Relaxed structures from a DFT study of B on Ge's site at the Lomer edge dislocation in Ge (Fd-3m)

They can include metastable forms and reference structures, such as a clean host or a free molecule. Learned potentials proposed many of the starting structures, and made any amorphous part.

Carriers that the clean core traps (Ge560, charge +2), relaxed in r2SCAN:
560
Lattice="19.962 -20.1924 -2.0262 19.9653 20.1924 1.9898 0 0 16.0607" pbc="T T T"
Ge 20.047 -18.037 -0.019
Ge 22.152 -16.593 -0.023
Ge 18.172 -16.547 -0.021
Ge 20.498 -12.271 -0.022
Ge 24.504 -12.273 -0.025
Ge 16.6 -12.204 -0.017
Ge 12.663 -12.078 -0.015
Ge 10.647 -10.76 -0.009
Ge 14.673 -10.76 -0.016
Ge 18.572 -10.788 -0.019
Ge 22.505 -10.819 -0.025
Ge 26.571 -10.848 -0.027
Ge 8.639 -6.775 -0.006
Ge 12.64 -6.773 -0.013
Ge 16.523 -6.607 -0.017
Ge 20.402 -6.486 -0.024
Ge 24.434 -6.449 -0.027
Ge 28.561 -6.306 -0.028
Ge 32.66 -6.31 -0.029
Ge 10.64 -5.48 -0.008
Ge 6.771 -5.271 -0.006
Ge 14.512 -5.267 -0.011
Ge 18.364 -5.053 -0.02
Ge 22.345 -5.027 -0.025
Ge 26.406 -4.953 -0.027
Ge 34.814 -4.956 -0.031
Ge 30.61 -4.775 -0.029
Ge 9.39 -1.318 -0.01
Ge 11.884 -1.317 -0.006
Ge 5.631 -0.828 -0.003
Ge 15.645 -0.825 -0.016
Ge 1.601 -0.749 -0.001
Ge 19.683 -0.745 -0.02
Ge 23.732 -0.689 -0.024
Ge 37.49 -0.691 -0.036
Ge 27.838 -0.547 -0.027
Ge 33.39 -0.549 -0.032
Ge 19.68 -19.444 1.988
Ge 22.337 -15.16 1.985
Ge 18.361 -15.13 1.987
Ge 20.399 -13.697 1.985
Ge 24.426 -13.74 1.982
Ge 16.528 -13.574 1.99
Ge 10.642 -9.423 1.997
Ge 14.669 -9.42 1.99
Ge 18.572 -9.394 1.988
Ge 22.507 -9.367 1.983
Ge 26.574 -9.344 1.981
Ge 30.607 -9.337 1.979
Ge 8.625 -8.106 2.002
Ge 12.662 -8.104 1.996
Ge 16.6 -7.977 1.991
Ge 20.499 -7.913 1.985
Ge 24.506 -7.916 1.982
Ge 28.584 -7.826 1.98
Ge 10.638 -4.179 1.999
Ge 6.862 -3.91 2.001
Ge 14.415 -3.907 1.995
Ge 18.169 -3.637 1.985
Ge 22.159 -3.594 1.982
Ge 26.276 -3.489 1.98
Ge 34.948 -3.493 1.977
Ge 30.612 -3.239 1.978
Ge 8.864 -2.606 1.998
Ge 12.413 -2.605 2.002
Ge 5.183 -2.224 2.005
Ge 16.096 -2.219 1.993
Ge 20.054 -2.151 1.989
Ge 24.078 -2.106 1.985
Ge 37.143 -2.108 1.972
Ge 28.247 -1.964 1.98
Ge 32.977 -1.966 1.975
Ge 8.271 1.966 2.002
Ge 13.009 1.965 1.996
Ge 4.104 2.107 2.005
Ge 17.179 2.107 1.992
Ge 21.205 2.153 1.988
Ge 25.162 2.223 1.985
Ge 36.064 2.226 1.973
Ge 28.843 2.611 1.975
Ge 32.389 2.613 1.979
Ge 10.638 3.235 1.998
Ge 6.3 3.492 2.001
Ge 14.98 3.489 1.997
Ge 19.099 3.595 1.995
Ge 23.089 3.641 1.992
Ge 26.841 3.913 1.982
Ge 34.391 3.917 1.975
Ge 30.616 4.187 1.979
Ge 8.62 7.824 1.999
Ge 12.667 7.823 1.997
Ge 16.747 7.915 1.995
Ge 20.756 7.915 1.992
Ge 24.656 7.983 1.986
Ge 28.593 8.112 1.981
Ge 10.643 9.333 1.998
Ge 14.678 9.34 1.995
Ge 18.746 9.366 1.994
Ge 22.683 9.398 1.989
Ge 26.586 9.428 1.987
Ge 24.725 13.58 1.986
Ge 16.823 13.738 1.994
Ge 20.851 13.698 1.992
Ge 22.888 15.132 1.989
Ge 18.911 15.158 1.991
Ge 20.047 -18.037 3.996
Ge 22.152 -16.593 3.992
Ge 18.172 -16.547 3.994
Ge 20.498 -12.271 3.993
Ge 24.504 -12.273 3.99
Ge 16.6 -12.204 3.998
Ge 12.663 -12.078 4.001
Ge 10.647 -10.76 4.006
Ge 14.673 -10.76 3.999
Ge 18.572 -10.788 3.996
Ge 22.505 -10.819 3.99
Ge 26.571 -10.849 3.988
Ge 8.639 -6.775 4.009
Ge 12.639 -6.773 4.002
Ge 16.522 -6.607 3.998
Ge 20.401 -6.486 3.991
Ge 24.433 -6.448 3.989
Ge 28.561 -6.307 3.988
Ge 32.659 -6.309 3.985
Ge 10.64 -5.48 4.007
Ge 6.771 -5.271 4.009
Ge 14.511 -5.267 4.004
Ge 18.363 -5.053 3.995
Ge 22.344 -5.027 3.991
Ge 26.405 -4.952 3.988
Ge 34.814 -4.956 3.984
Ge 30.61 -4.774 3.986
Ge 9.391 -1.318 4.006
Ge 11.884 -1.317 4.009
Ge 5.631 -0.828 4.012
Ge 15.645 -0.825 3.999
Ge 1.601 -0.749 4.014
Ge 19.684 -0.746 3.995
Ge 23.732 -0.688 3.991
Ge 37.49 -0.691 3.98
Ge 27.84 -0.548 3.988
Ge 33.389 -0.549 3.982
Ge 7.858 0.55 4.01
Ge 13.419 0.55 4.004
Ge 3.756 0.69 4.012
Ge 17.527 0.69 4.001
Ge 21.576 0.748 3.997
Ge 25.614 0.828 3.993
Ge 35.617 0.829 3.98
Ge 29.371 1.323 3.983
Ge 31.864 1.324 3.987
Ge 10.642 4.771 4.006
Ge 6.435 4.954 4.008
Ge 14.849 4.952 4.004
Ge 18.913 5.028 4.001
Ge 22.894 5.057 3.998
Ge 26.745 5.274 3.988
Ge 34.482 5.278 3.983
Ge 30.614 5.489 3.985
Ge 8.591 6.306 4.007
Ge 12.691 6.303 4.005
Ge 16.822 6.447 4.004
Ge 20.855 6.488 4.001
Ge 24.734 6.613 3.994
Ge 28.615 6.782 3.99
Ge 32.615 6.784 3.983
Ge 14.682 10.844 4.004
Ge 18.747 10.818 4.002
Ge 22.682 10.791 3.996
Ge 26.582 10.768 3.993
Ge 24.653 12.209 3.994
Ge 16.747 12.271 4.002
Ge 20.754 12.271 3.998
Ge 12.67 12.363 4.005
Ge 23.076 16.548 3.998
Ge 19.095 16.592 4
Ge 21.199 18.036 3.996
Ge 19.68 -19.444 6.003
Ge 22.337 -15.16 6
Ge 18.361 -15.13 6.002
Ge 20.399 -13.697 6
Ge 24.426 -13.74 5.997
Ge 16.528 -13.574 6.006
Ge 10.642 -9.423 6.012
Ge 14.669 -9.42 6.006
Ge 18.572 -9.394 6.003
Ge 22.507 -9.367 5.998
Ge 26.573 -9.344 5.996
Ge 30.608 -9.337 5.994
Ge 8.625 -8.106 6.017
Ge 12.662 -8.103 6.011
Ge 16.6 -7.977 6.007
Ge 20.499 -7.913 6
Ge 24.507 -7.916 5.997
Ge 28.584 -7.827 5.995
Ge 10.638 -4.179 6.014
Ge 6.862 -3.91 6.016
Ge 14.415 -3.907 6.01
Ge 18.169 -3.637 6.001
Ge 22.158 -3.594 5.997
Ge 26.276 -3.489 5.995
Ge 34.948 -3.494 5.991
Ge 30.614 -3.238 5.994
Ge 8.864 -2.606 6.013
Ge 12.413 -2.605 6.017
Ge 5.183 -2.224 6.02
Ge 16.096 -2.219 6.008
Ge 20.054 -2.151 6.004
Ge 24.079 -2.105 6
Ge 37.143 -2.109 5.987
Ge 28.247 -1.964 5.996
Ge 32.978 -1.965 5.991
Ge 8.271 1.966 6.017
Ge 13.009 1.965 6.011
Ge 4.104 2.108 6.02
Ge 17.179 2.107 6.007
Ge 21.206 2.154 6.003
Ge 25.164 2.223 5.999
Ge 36.064 2.226 5.987
Ge 28.843 2.611 5.99
Ge 32.39 2.613 5.994
Ge 10.638 3.235 6.013
Ge 6.3 3.492 6.016
Ge 14.981 3.489 6.012
Ge 19.1 3.595 6.01
Ge 23.09 3.64 6.007
Ge 26.842 3.914 5.997
Ge 34.391 3.917 5.991
Ge 30.617 4.187 5.993
Ge 8.62 7.824 6.014
Ge 12.667 7.823 6.012
Ge 16.747 7.914 6.011
Ge 20.755 7.915 6.007
Ge 24.656 7.982 6.001
Ge 28.592 8.112 5.996
Ge 10.643 9.334 6.013
Ge 14.679 9.34 6.012
Ge 18.746 9.366 6.01
Ge 22.683 9.397 6.004
Ge 26.586 9.428 6.002
Ge 24.725 13.58 6.002
Ge 16.823 13.737 6.01
Ge 20.85 13.698 6.007
Ge 22.888 15.132 6.005
Ge 18.911 15.158 6.006
Ge 20.047 -18.037 8.011
Ge 22.152 -16.593 8.007
Ge 18.172 -16.547 8.009
Ge 20.498 -12.271 8.009
Ge 24.504 -12.273 8.005
Ge 16.6 -12.204 8.013
Ge 12.663 -12.078 8.016
Ge 10.647 -10.76 8.021
Ge 14.673 -10.76 8.014
Ge 18.572 -10.788 8.011
Ge 22.505 -10.819 8.005
Ge 26.571 -10.849 8.004
Ge 8.639 -6.775 8.024
Ge 12.639 -6.773 8.018
Ge 16.522 -6.607 8.013
Ge 20.401 -6.486 8.006
Ge 24.433 -6.448 8.004
Ge 28.561 -6.307 8.002
Ge 32.659 -6.309 8.001
Ge 10.64 -5.48 8.022
Ge 6.771 -5.271 8.024
Ge 14.511 -5.267 8.019
Ge 18.363 -5.053 8.01
Ge 22.344 -5.027 8.006
Ge 26.405 -4.952 8.003
Ge 34.814 -4.956 7.999
Ge 30.61 -4.774 8.001
Ge 9.391 -1.318 8.021
Ge 11.884 -1.317 8.024
Ge 5.631 -0.828 8.027
Ge 15.645 -0.825 8.014
Ge 1.601 -0.749 8.029
Ge 19.684 -0.746 8.01
Ge 23.732 -0.688 8.006
Ge 37.49 -0.691 7.994
Ge 27.84 -0.548 8.004
Ge 33.389 -0.549 7.998
Ge 7.858 0.55 8.025
Ge 13.419 0.55 8.019
Ge 3.756 0.69 8.027
Ge 17.527 0.69 8.016
Ge 21.576 0.748 8.013
Ge 25.614 0.828 8.008
Ge 35.617 0.829 7.995
Ge 29.371 1.323 7.998
Ge 31.864 1.324 8.001
Ge 10.642 4.771 8.021
Ge 6.435 4.954 8.024
Ge 14.849 4.952 8.019
Ge 18.914 5.028 8.016
Ge 22.894 5.056 8.012
Ge 26.745 5.274 8.004
Ge 34.482 5.278 7.999
Ge 30.614 5.489 8
Ge 8.591 6.305 8.022
Ge 12.691 6.304 8.02
Ge 16.822 6.447 8.019
Ge 20.855 6.488 8.016
Ge 24.734 6.612 8.009
Ge 28.615 6.782 8.005
Ge 32.615 6.784 7.999
Ge 14.68 10.845 8.019
Ge 18.746 10.818 8.017
Ge 22.681 10.791 8.011
Ge 26.581 10.768 8.008
Ge 24.653 12.21 8.009
Ge 16.746 12.271 8.017
Ge 20.753 12.271 8.014
Ge 12.668 12.365 8.019
Ge 23.076 16.548 8.013
Ge 19.095 16.592 8.015
Ge 21.199 18.036 8.011
Ge 19.68 -19.444 10.019
Ge 22.337 -15.16 10.016
Ge 18.361 -15.13 10.018
Ge 20.399 -13.697 10.015
Ge 24.426 -13.74 10.013
Ge 16.528 -13.574 10.021
Ge 10.642 -9.423 10.027
Ge 14.669 -9.42 10.021
Ge 18.572 -9.394 10.019
Ge 22.507 -9.367 10.013
Ge 26.574 -9.344 10.011
Ge 30.607 -9.337 10.01
Ge 8.625 -8.106 10.032
Ge 12.662 -8.104 10.026
Ge 16.6 -7.977 10.022
Ge 20.499 -7.913 10.015
Ge 24.506 -7.916 10.011
Ge 28.584 -7.826 10.01
Ge 10.638 -4.179 10.029
Ge 6.862 -3.91 10.032
Ge 14.415 -3.907 10.025
Ge 18.169 -3.637 10.016
Ge 22.159 -3.594 10.013
Ge 26.276 -3.489 10.01
Ge 34.948 -3.493 10.006
Ge 30.612 -3.239 10.01
Ge 8.864 -2.606 10.028
Ge 12.413 -2.605 10.032
Ge 5.183 -2.224 10.035
Ge 16.096 -2.219 10.023
Ge 20.054 -2.151 10.02
Ge 24.079 -2.105 10.015
Ge 37.143 -2.108 10.002
Ge 28.247 -1.964 10.012
Ge 32.977 -1.966 10.006
Ge 8.271 1.966 10.032
Ge 13.009 1.965 10.026
Ge 4.104 2.107 10.035
Ge 17.179 2.107 10.022
Ge 21.206 2.153 10.019
Ge 25.162 2.224 10.014
Ge 36.064 2.226 10.002
Ge 28.843 2.611 10.005
Ge 32.389 2.613 10.009
Ge 10.638 3.235 10.029
Ge 6.3 3.492 10.031
Ge 14.98 3.489 10.027
Ge 19.099 3.594 10.025
Ge 23.089 3.641 10.022
Ge 26.841 3.913 10.012
Ge 34.391 3.917 10.006
Ge 30.616 4.187 10.008
Ge 8.62 7.824 10.029
Ge 12.667 7.823 10.028
Ge 16.747 7.914 10.025
Ge 20.756 7.915 10.022
Ge 24.656 7.983 10.016
Ge 28.593 8.112 10.011
Ge 10.643 9.334 10.028
Ge 14.679 9.34 10.026
Ge 18.746 9.366 10.025
Ge 22.683 9.398 10.019
Ge 26.586 9.428 10.017
Ge 24.725 13.58 10.017
Ge 16.823 13.737 10.025
Ge 20.85 13.698 10.022
Ge 22.888 15.132 10.02
Ge 18.911 15.158 10.022
Ge 20.047 -18.037 12.026
Ge 22.151 -16.593 12.023
Ge 18.171 -16.547 12.025
Ge 20.498 -12.271 12.024
Ge 24.504 -12.273 12.02
Ge 16.6 -12.204 12.028
Ge 12.663 -12.078 12.031
Ge 10.647 -10.76 12.036
Ge 14.673 -10.76 12.029
Ge 18.572 -10.788 12.026
Ge 22.505 -10.819 12.021
Ge 26.571 -10.848 12.019
Ge 8.639 -6.775 12.039
Ge 12.64 -6.773 12.033
Ge 16.523 -6.607 12.028
Ge 20.402 -6.486 12.022
Ge 24.434 -6.449 12.019
Ge 28.561 -6.306 12.018
Ge 32.66 -6.31 12.015
Ge 10.64 -5.48 12.037
Ge 6.771 -5.271 12.039
Ge 14.512 -5.267 12.034
Ge 18.364 -5.053 12.026
Ge 22.345 -5.027 12.022
Ge 26.406 -4.953 12.019
Ge 34.814 -4.956 12.014
Ge 30.61 -4.775 12.016
Ge 9.391 -1.318 12.036
Ge 11.884 -1.317 12.039
Ge 5.631 -0.828 12.042
Ge 15.645 -0.825 12.029
Ge 1.601 -0.749 12.044
Ge 19.683 -0.745 12.025
Ge 23.733 -0.689 12.021
Ge 37.49 -0.691 12.01
Ge 27.838 -0.547 12.018
Ge 33.39 -0.549 12.012
Ge 7.858 0.55 12.04
Ge 13.419 0.55 12.034
Ge 3.756 0.69 12.043
Ge 17.527 0.69 12.031
Ge 21.577 0.747 12.028
Ge 25.613 0.829 12.022
Ge 35.617 0.829 12.01
Ge 29.371 1.323 12.014
Ge 31.863 1.324 12.017
Ge 10.642 4.771 12.036
Ge 6.435 4.954 12.039
Ge 14.849 4.952 12.034
Ge 18.913 5.028 12.031
Ge 22.894 5.056 12.028
Ge 26.745 5.274 12.019
Ge 34.482 5.278 12.014
Ge 30.615 5.488 12.015
Ge 8.591 6.306 12.037
Ge 12.692 6.303 12.035
Ge 16.822 6.447 12.034
Ge 20.855 6.488 12.031
Ge 24.734 6.613 12.025
Ge 28.616 6.781 12.02
Ge 32.615 6.784 12.014
Ge 14.681 10.844 12.034
Ge 18.747 10.818 12.032
Ge 22.682 10.791 12.026
Ge 26.582 10.768 12.023
Ge 24.653 12.209 12.024
Ge 16.747 12.271 12.033
Ge 20.754 12.271 12.029
Ge 12.67 12.363 12.034
Ge 23.076 16.548 12.028
Ge 19.095 16.592 12.03
Ge 21.199 18.036 12.026
Ge 19.679 -19.444 14.034
Ge 22.337 -15.16 14.031
Ge 18.361 -15.13 14.033
Ge 20.399 -13.697 14.031
Ge 24.426 -13.74 14.028
Ge 16.528 -13.574 14.036
Ge 10.642 -9.423 14.042
Ge 14.669 -9.42 14.036
Ge 18.572 -9.394 14.034
Ge 22.507 -9.367 14.028
Ge 26.573 -9.344 14.027
Ge 30.607 -9.337 14.025
Ge 8.625 -8.106 14.047
Ge 12.662 -8.104 14.042
Ge 16.6 -7.977 14.037
Ge 20.499 -7.913 14.03
Ge 24.507 -7.916 14.027
Ge 28.584 -7.826 14.025
Ge 10.638 -4.179 14.044
Ge 6.862 -3.91 14.047
Ge 14.414 -3.907 14.041
Ge 18.168 -3.637 14.031
Ge 22.157 -3.593 14.028
Ge 26.274 -3.49 14.025
Ge 34.949 -3.493 14.022
Ge 30.613 -3.239 14.024
Ge 8.864 -2.606 14.043
Ge 12.412 -2.605 14.048
Ge 16.095 -2.219 14.039
Ge 20.052 -2.151 14.035
Ge 24.078 -2.106 14.03
Ge 37.144 -2.109 14.017
Ge 28.243 -1.964 14.026
Ge 32.98 -1.964 14.021
Ge 8.27 1.966 14.047
Ge 13.009 1.965 14.041
Ge 17.179 2.107 14.038
Ge 21.206 2.153 14.033
Ge 25.163 2.223 14.029
Ge 36.064 2.226 14.018
Ge 28.844 2.611 14.021
Ge 32.39 2.613 14.025
Ge 10.638 3.235 14.044
Ge 6.3 3.492 14.046
Ge 14.981 3.489 14.043
Ge 19.1 3.595 14.04
Ge 23.09 3.64 14.037
Ge 26.842 3.913 14.027
Ge 34.391 3.917 14.021
Ge 30.617 4.187 14.024
Ge 8.62 7.824 14.045
Ge 12.667 7.823 14.042
Ge 16.747 7.915 14.041
Ge 20.755 7.915 14.038
Ge 24.656 7.982 14.031
Ge 28.593 8.112 14.027
Ge 10.643 9.333 14.043
Ge 14.678 9.34 14.042
Ge 18.746 9.366 14.04
Ge 22.682 9.397 14.034
Ge 26.586 9.428 14.032
Ge 24.725 13.58 14.032
Ge 16.823 13.738 14.04
Ge 20.851 13.698 14.037
Ge 22.888 15.132 14.035
Ge 18.911 15.158 14.037
Ge 5.184 -2.224 14.05
Ge 4.104 2.108 14.05
Ge 13.419 0.55 16.05
Ge 17.527 0.691 16.047
Ge 21.577 0.747 16.043
Ge 25.613 0.829 16.04
Ge 35.617 0.83 16.025
Ge 29.371 1.323 16.029
Ge 31.863 1.324 16.032
Ge 14.849 4.952 16.049
Ge 18.913 5.028 16.046
Ge 22.894 5.056 16.042
Ge 26.745 5.274 16.034
Ge 34.482 5.278 16.029
Ge 30.615 5.488 16.031
Ge 16.822 6.447 16.049
Ge 20.855 6.488 16.046
Ge 24.734 6.613 16.04
Ge 28.616 6.781 16.035
Ge 32.615 6.783 16.029
Ge 14.68 10.845 16.049
Ge 18.746 10.818 16.047
Ge 22.681 10.791 16.041
Ge 26.581 10.768 16.039
Ge 24.653 12.209 16.04
Ge 16.746 12.271 16.048
Ge 20.753 12.271 16.044
Ge 12.668 12.365 16.05
Ge 23.077 16.548 16.043
Ge 19.096 16.592 16.045
Ge 21.2 18.036 16.041
Ge 7.858 0.55 16.055
Ge 3.756 0.69 16.058
Ge 10.642 4.771 16.052
Ge 6.435 4.954 16.054
Ge 8.591 6.305 16.052
Ge 12.691 6.304 16.05
